Relaxed crystal structures

YCo2Ga (Fm-3m), relaxed in r2SCAN:
{"group": "Fm-3m", "cell": {"a": 6.275}, "sites": [["Y", "4a", 0, 0, 0], ["Ga", "4b", 0.5, 0.5, 0.5], ["Co", "8c", 0.25, 0.25, 0.25]]}

Hf6Co16Ga7 (Fm-3m), relaxed in r2SCAN:
{"group": "Fm-3m", "cell": {"a": 11.581}, "sites": [["Hf", "24e", 0.2164, 0, 0], ["Co", "32f", 0.174, 0.174, 0.174], ["Co", "32f", 0.378, 0.378, 0.378], ["Ga", "4b", 0.5, 0.5, 0.5], ["Ga", "24d", 0, 0.25, 0.25]]}
